Relaxed surfaces of NaIn2S3 (Immm)

Miller indices refer to the conventional cell with roughly a = 3.9 Å, b = 5.5 Å, c = 11.7 Å. A slab's termination, or an adsorbate's site, needn't be the most stable one. Unless it was free, the lattice is the bulk crystal's, which may come from another functional.

A (110) slab (20 In, 10 Na and 30 S atoms), relaxed in r2SCAN+rVV10:
60
Lattice="6.7663 0 0 -0.0417 11.6955 0 0 0 30.5914" pbc="T T F"
In 0.274 4.006 7.374
In 3.499 9.616 7.403
Na 0.056 0.183 7.61
S 5.534 2.091 9.049
S 5.808 5.828 9.008
S 2.321 11.617 9.048
S 2.1 7.993 9.09
S 2.304 4.09 9.338
S 5.638 9.989 9.272
In 4.613 4.079 10.33
In 4.523 0.21 10.392
In 1.174 6.043 10.368
Na 4.488 7.802 10.499
In 1.156 9.855 10.479
Na 1.128 1.965 10.571
S 3.472 1.677 12.223
S 6.448 3.86 12.208
S 3.365 5.85 12.242
S 0.083 7.56 12.198
S -0.035 11.652 12.246
S 3.102 9.711 12.257
Na 2.168 3.8 13.637
In 5.597 1.844 13.709
In 5.531 5.756 13.702
In 2.201 7.695 13.703
Na 5.544 9.635 13.684
In 2.141 11.594 13.726
S 1.034 1.798 15.296
S 4.536 3.674 15.284
S 0.888 5.79 15.273
S 4.396 7.646 15.296
S 1.137 9.502 15.318
S 4.256 11.617 15.308
In 3.237 1.752 16.883
In 6.651 3.697 16.866
Na 3.248 5.656 16.908
In 6.591 7.596 16.889
In 3.262 9.536 16.89
Na 6.624 11.491 16.954
S 2.06 3.639 18.345
S 5.69 5.58 18.334
S 5.428 9.441 18.349
S 5.361 1.918 18.368
S 1.943 7.732 18.393
S 2.344 11.431 18.383
Na 0.94 1.63 20.02
In 0.87 5.436 20.112
Na 4.305 7.489 20.093
In 4.311 3.385 20.2
In 0.852 9.248 20.223
In 4.179 11.212 20.261
S 3.154 5.302 21.319
S 6.488 11.202 21.253
S 3.3 1.504 21.543
S 6.471 3.674 21.544
S 6.692 7.298 21.501
S 2.984 9.463 21.583
Na 2.011 3.413 22.981
In 5.293 5.676 23.188
In 1.752 11.286 23.217

A (110) slab (10 In, 5 Na and 15 S atoms), relaxed in r2SCAN+rVV10 with the first 12 atoms held:
30
Lattice="6.7454 0 0 -3.3727 5.8659 0 0 0 29.0142" pbc="T T F"
Na 4.567 0 12.141
In 1.194 1.931 12.141
In -2.179 3.935 12.141
S 0.105 0 13.719
S 3.477 2.095 13.719
S 0.105 3.771 13.719
Na 2.388 0 15.296
In -0.985 1.931 15.296
In 2.388 3.935 15.296
S 4.672 0 16.873
S 1.299 2.095 16.873
S -2.074 3.771 16.873
S 0.877 1.935 7.421
S 4.249 3.931 7.421
S 4.238 0 8.195
In 3.034 2.12 8.486
In -0.339 3.746 8.486
Na 6.738 0 9.1
S -0.923 2.235 10.743
S 2.449 3.631 10.743
S 2.164 0 10.952
In 3.58 1.918 18.411
In 0.208 3.948 18.411
Na 0.234 0 18.455
S -0.912 2.115 19.987
S 2.46 3.751 19.987
S 2.556 0 20.054
Na 4.887 0 21.483
In 1.372 1.939 21.686
In -2.001 3.926 21.686

A (103) slab (20 In, 10 Na and 30 S atoms), relaxed in r2SCAN+rVV10:
60
Lattice="8.6704 0 0 3.5529 10.5165 0 0 0 25.9655" pbc="T T F"
In 0.114 0.174 6.556
In 7.096 3.526 6.715
S 1.068 2.878 7.201
S 11.088 7.65 7.19
Na 3.643 1.779 7.361
Na 5.245 7.062 7.405
S 6.23 0.619 7.686
S 4.269 4.498 7.731
In 1.806 5.232 7.673
S 7.977 6.189 7.727
S 6.428 9.566 7.697
In 8.874 8.7 7.814
Na 0.984 2.554 9.972
S 6.959 3.46 10.093
Na 2.81 7.844 10.071
In 6.274 0.851 10.208
In 4.524 4.3 10.174
In 6.288 9.603 10.209
In 7.952 6.004 10.268
S 3.717 1.659 10.436
S 1.856 5.21 10.36
S 5.482 6.963 10.416
S 8.818 8.749 10.366
S 3.714 10.452 10.391
Na 7.159 3.427 12.829
S 4.426 4.357 12.782
S 6.249 9.62 12.837
In 1.941 5.18 12.943
In 3.749 10.453 12.915
S 6.285 0.803 12.957
In 3.701 1.665 13.001
S 8.061 6.062 12.959
In 5.508 6.936 12.974
S 1.204 2.507 13.079
S 3.026 7.768 13.134
Na 8.963 8.696 13.089
S 3.738 1.676 15.525
S 7.302 3.373 15.55
S 1.97 5.168 15.502
S 3.737 10.468 15.48
S 5.598 6.919 15.555
In 6.298 0.765 15.715
In 1.163 2.52 15.708
In 8.173 6.131 15.651
In 2.926 7.825 15.742
Na 4.642 4.282 15.844
S 9.165 8.673 15.824
Na 6.473 9.573 15.948
In 7.248 3.429 18.1
S 6.34 0.994 18.238
S 1.021 2.564 18.222
S 8.142 5.939 18.191
In 5.643 6.896 18.24
S 3.182 7.627 18.186
Na 2.205 5.063 18.508
Na 3.806 10.349 18.558
S 5.036 4.479 18.728
S 6.379 9.246 18.722
In 9.019 8.598 19.225
In 3.78 1.433 19.362

A (010) slab (10 In, 5 Na and 15 S atoms), relaxed in r2SCAN+rVV10:
30
Lattice="3.8335 0 0 0 11.7317 0 0 0 25.9205" pbc="T T F"
Na 0 0 7.336
S 1.917 5.866 7.266
S 1.917 2.12 7.496
In 0 3.965 7.529
In 0 7.767 7.529
S 1.917 9.612 7.496
In 1.917 1.929 10.134
Na 1.917 5.866 10.144
In 1.917 9.803 10.134
S 0 0 10.194
S 0 3.771 10.222
S 0 7.961 10.222
Na 0 0 12.96
S 1.917 2.085 12.96
In 0 3.933 12.96
S 1.917 5.866 12.96
In 0 7.799 12.96
S 1.917 9.647 12.96
S 0 0 15.727
S 0 3.771 15.699
S 0 7.961 15.699
In 1.917 1.929 15.787
Na 1.917 5.866 15.777
In 1.917 9.803 15.787
S 1.917 2.12 18.425
In 0 3.965 18.391
In 0 7.767 18.391
S 1.917 9.612 18.425
Na 0 0 18.585
S 1.917 5.866 18.654

A (011) slab (12 In, 6 Na and 18 S atoms), relaxed in r2SCAN+rVV10:
36
Lattice="3.8335 0 0 0 12.9784 0 0 0 29.8713" pbc="T T F"
S 1.917 7.271 7.4
In 1.917 12.489 8.115
In 0 6.057 8.386
S 1.917 4.29 9.21
S 0 10.878 9.167
Na 1.917 8.918 9.648
Na 0 2.362 9.828
S 0 6.977 10.947
S 1.917 0.562 11.017
In 0 11.783 11.515
In 1.917 5.276 11.569
S 1.917 10.039 12.439
S 0 3.558 12.481
In 1.917 1.793 13.3
In 0 8.33 13.273
S 1.917 6.64 14.044
S 0 0.146 14.113
Na 1.917 11.22 14.92
Na 0 4.764 14.951
S 1.917 2.859 15.758
S 0 9.343 15.827
In 0 1.212 16.571
In 1.917 7.654 16.598
S 0 5.945 17.432
S 1.917 12.426 17.391
In 0 10.708 18.303
In 1.917 4.2 18.356
S 0 2.443 18.854
S 1.917 9.006 18.924
Na 1.917 0.643 20.043
Na 0 7.065 20.223
S 1.917 5.106 20.704
S 0 11.694 20.662
In 1.917 9.927 21.485
In 0 3.495 21.756
S 0 8.712 22.471

A (101) slab (24 In, 12 Na and 36 S atoms), relaxed in r2SCAN+rVV10:
72
Lattice="10.3631 0 0 3.0135 9.9153 0 0 0 28.1964" pbc="T T F"
In 7.47 4.097 7.108
In 11.739 7.274 7.095
S 4.957 1.895 7.347
S 4.201 8.998 7.383
S 9.766 5.464 7.61
In 2.906 0.72 7.854
Na 9.672 0.919 8.488
Na 3.774 4.229 8.475
Na 8.225 7.538 8.629
S 5.941 5.949 8.848
S 10.396 9.278 8.818
S 1.509 2.61 8.916
In 5.963 1.32 9.636
In 4.498 7.889 9.684
S 7.992 3.018 9.766
In 10.419 4.625 9.834
S 2.248 6.45 9.761
S 6.692 9.609 10.057
In 6.711 4.916 11.013
In 11.174 8.25 10.989
S 4.603 3.065 11.108
S 3.187 9.718 11.138
In 2.236 1.629 11.151
S 9.035 6.431 11.208
Na 8.924 1.921 12.193
Na 3.045 5.227 12.156
S 6.754 0.207 12.298
S 11.145 3.608 12.255
S 5.269 6.858 12.305
Na 7.51 8.501 12.381
S 7.401 4.035 13.411
S 11.851 7.313 13.372
S 2.891 0.683 13.485
In 5.302 2.157 13.462
In 9.7 5.511 13.528
In 3.844 8.798 13.491
In 10.479 9.184 14.627
S 9.765 0.744 14.744
In 1.5 2.622 14.693
S 3.911 4.097 14.67
In 5.972 5.896 14.664
S 8.328 7.381 14.783
Na 2.306 6.193 15.774
S 6.021 1.171 15.9
S 10.412 4.573 15.857
S 4.547 7.837 15.85
Na 8.242 2.858 15.962
Na 6.771 9.468 16
S 11.145 8.264 16.947
S 2.199 1.714 17.048
In 4.566 3.15 17.004
S 6.629 4.976 17.017
In 3.105 9.779 17.142
In 9.006 6.445 17.166
S 3.124 5.086 18.098
In 6.747 0.154 18.322
S 9.173 1.761 18.389
S 7.568 8.245 18.394
In 11.202 3.459 18.519
In 5.318 6.805 18.471
S 5.293 2.169 19.239
S 9.784 5.416 19.337
S 3.875 8.746 19.307
Na 11.954 7.157 19.526
Na 3.029 0.55 19.68
Na 7.493 3.861 19.667
In 3.897 4.06 20.301
S 10.413 9.23 20.546
S 1.845 2.884 20.809
S 5.615 5.696 20.772
In 9.695 0.682 21.047
In 8.44 7.42 21.06
